Relaxed structures: In0.1875Ga0.8125As0.25Sb0.75/AlAs0.1875Sb0.8125 on GaSb(001)

Each layer is strained to the substrate's lattice, and an alloy is one quasirandom cell.

A superlattice of the two layers (Al24As11Ga19In5Sb37), relaxed in r2SCAN:
96
Lattice="8.6394 0 0 0 8.6394 0 0 0 36.211" pbc="T T T"
Ga 0.065 4.201 0.592
In 0.109 0.098 0.734
Ga 4.267 4.27 0.687
Ga 4.202 0.06 0.873
Sb 6.508 4.188 2.091
Sb 2.146 4.296 2.24
Sb 6.43 0.123 2.281
As 2.205 0.045 2.367
In 6.479 6.421 3.74
Ga 2.177 6.556 3.7
Ga 2.111 2.117 3.789
Ga 6.564 2.213 3.843
As 0.024 2.242 5.198
Sb 4.324 2.167 5.294
Sb 0.107 6.402 5.312
Sb 4.232 6.489 5.375
In 0.008 0.133 6.788
Ga 0.041 4.185 6.766
Ga 4.294 4.288 6.84
Ga 4.311 0.045 6.87
Sb 6.484 4.272 8.328
Sb 6.411 0.042 8.446
Sb 2.164 4.251 8.358
Sb 2.228 0.053 8.465
Ga 2.181 6.437 9.832
Ga 6.454 6.452 9.847
Ga 2.188 2.193 10.005
Ga 6.444 2.183 10.005
As 0.019 2.232 11.282
Sb 0.007 6.395 11.305
As 4.287 2.164 11.393
Sb 4.305 6.46 11.423
In 0.106 0.099 12.835
Ga 0.01 4.198 12.767
Ga 4.311 4.175 12.836
Ga 4.21 0.13 12.866
Sb 6.402 0.132 14.333
Sb 6.506 4.17 14.32
Sb 2.139 4.275 14.338
As 2.236 0.052 14.403
Ga 2.189 6.566 15.746
Ga 2.094 2.086 15.87
In 6.449 6.481 15.866
Ga 6.577 2.133 16.002
As 0.056 2.11 17.353
Sb 4.291 2.144 17.388
Sb 0.129 6.515 17.385
Sb 4.187 6.503 17.483
Al 0.046 4.196 18.738
Al 0.122 0.109 18.858
Al 4.284 4.281 18.932
Al 4.184 0.051 19.007
Sb 6.521 0.041 20.335
As 2.102 0.068 20.392
Sb 2.098 4.27 20.408
Sb 6.543 4.279 20.359
Al 2.116 6.596 21.742
Al 6.515 6.504 21.84
Al 2.049 2.061 21.903
Al 6.605 2.131 21.969
Sb 4.282 6.521 23.304
As 0.034 2.114 23.388
Sb 4.301 2.125 23.352
Sb 0.032 6.51 23.375
Al 0.022 4.211 24.762
Al 4.303 4.329 24.82
Al 0.094 0.092 24.869
Al 4.211 8.638 24.93
As 2.137 0.019 26.33
Sb 6.489 0.014 26.331
Sb 2.146 4.31 26.347
Sb 6.496 4.308 26.342
Al 2.156 2.053 27.784
Al 2.141 6.595 27.762
Al 6.478 2.138 27.9
Al 6.494 6.506 27.875
Sb 0.036 2.125 29.396
Sb 4.278 2.114 29.379
Sb 0.035 6.523 29.383
Sb 4.282 6.531 29.371
Al 0.019 4.333 30.881
Al 4.297 4.313 30.854
Al 4.212 0.015 31.007
Al 0.1 8.635 30.993
As 2.144 0.015 32.431
Sb 6.488 0.017 32.445
Sb 2.171 4.325 32.417
Sb 6.465 4.311 32.417
Al 2.183 6.588 33.84
Al 2.073 2.074 33.865
Al 6.574 2.159 34.013
Al 6.443 6.489 33.96
As 0.061 2.203 35.316
Sb 4.263 2.108 35.401
Sb 0.036 6.423 35.369
Sb 4.271 6.535 35.51
